Relaxed crystal structures

La3YN4 (I-43m), relaxed in r2SCAN:
{"group": "I-43m", "cell": {"a": 10.409}, "sites": [["Y", "8c", 0.1216, 0.1216, 0.1216], ["La", "24g", 0.3753, 0.3753, 0.1289], ["N", "8c", 0.8814, 0.8814, 0.8814], ["N", "24g", 0.1238, 0.1238, 0.3661]]}

YHf3N5 (Cmcm), relaxed in r2SCAN:
{"group": "Cmcm", "cell": {"a": 3.178, "b": 10.558, "c": 13.453}, "sites": [["Y", "4c", 0, 0.5214, 0.25], ["Hf", "4a", 0, 0, 0], ["Hf", "8f", 0, 0.2658, 0.1142], ["N", "4c", 0, 0.1763, 0.25], ["N", "8f", 0, 0.366, 0.5489], ["N", "8f", 0, 0.1021, 0.6401]]}

Pr3YN4 (I-43m), relaxed in r2SCAN:
{"group": "I-43m", "cell": {"a": 10.279}, "sites": [["Y", "8c", 0.1224, 0.1224, 0.1224], ["Pr", "24g", 0.3751, 0.3751, 0.1274], ["N", "8c", 0.8805, 0.8805, 0.8805], ["N", "24g", 0.1246, 0.1246, 0.3691]]}

YTh3N5 (Cmcm), relaxed in PBEsol:
{"group": "Cmcm", "cell": {"a": 3.473, "b": 11.648, "c": 14.42}, "sites": [["Th", "4c", 0, 0.5163, 0.25], ["Y", "4a", 0, 0, 0], ["Th", "8f", 0, 0.2663, 0.1127], ["N", "4c", 0, 0.1496, 0.25], ["N", "8f", 0, 0.3574, 0.545], ["N", "8f", 0, 0.0924, 0.6444]]}

Y2CTe (Fd-3m), relaxed in r2SCAN:
{"group": "Fd-3m", "origin": 2, "cell": {"a": 11.288}, "sites": [["Y", "32e", 0.2312, 0.2312, 0.2312], ["C", "16c", 0, 0, 0], ["Te", "16d", 0.5, 0.5, 0.5]]}

Sr3Y3N5 (Cm), relaxed in PBEsol:
{"group": "Cm", "cell": {"a": 6.23, "b": 10.764, "c": 6.31, "beta": 109.58}, "sites": [["Y", "2a", 0.225, 0, 0.25], ["Y", "4b", 0.2837, 0.3136, 0.2438], ["Sr", "2a", 0.7673, 0, 0.7025], ["Sr", "4b", 0.7478, 0.3235, 0.7298], ["N", "4b", 0.0226, 0.168, 0.0189], ["N", "2a", 0.9932, 0, 0.4481], ["N", "4b", 1.0023, 0.6646, 0.4507]]}

Li3YN2 (Ia-3), relaxed in r2SCAN:
{"group": "Ia-3", "cell": {"a": 10.449}, "sites": [["Li", "48e", 0.1599, 0.3987, 0.1105], ["Y", "16c", 0.1261, 0.1261, 0.1261], ["N", "8a", 0, 0, 0], ["N", "24d", 0.253, 0, 0.25]]}

Hf(CN2)2 (Fddd), relaxed in PBEsol:
{"group": "Fddd", "origin": 1, "cell": {"a": 10.284, "b": 9.895, "c": 5.684}, "sites": [["Hf", "8a", 0, 0, 0], ["C", "16e", 0.3764, 0, 0], ["N", "32h", 0.3799, 0.0725, 0.1746]]}

Th(CN2)2 (Fddd), relaxed in r2SCAN:
{"group": "Fddd", "origin": 1, "cell": {"a": 11.419, "b": 10.847, "c": 5.941}, "sites": [["Th", "8a", 0, 0, 0], ["C", "16e", 0.376, 0, 0], ["N", "32h", 0.3778, 0.0663, 0.1663]]}

YWN3 (Pnma), relaxed in r2SCAN:
{"group": "Pnma", "cell": {"a": 14.815, "b": 3.659, "c": 5.476}, "sites": [["Y", "4c", 0.1746, 0.25, 0.1246], ["W", "4c", 0.4122, 0.25, 0.0731], ["N", "4c", 0.0564, 0.25, 0.4532], ["N", "4c", 0.3044, 0.25, 0.894], ["N", "4c", 0.3794, 0.25, 0.3874]]}
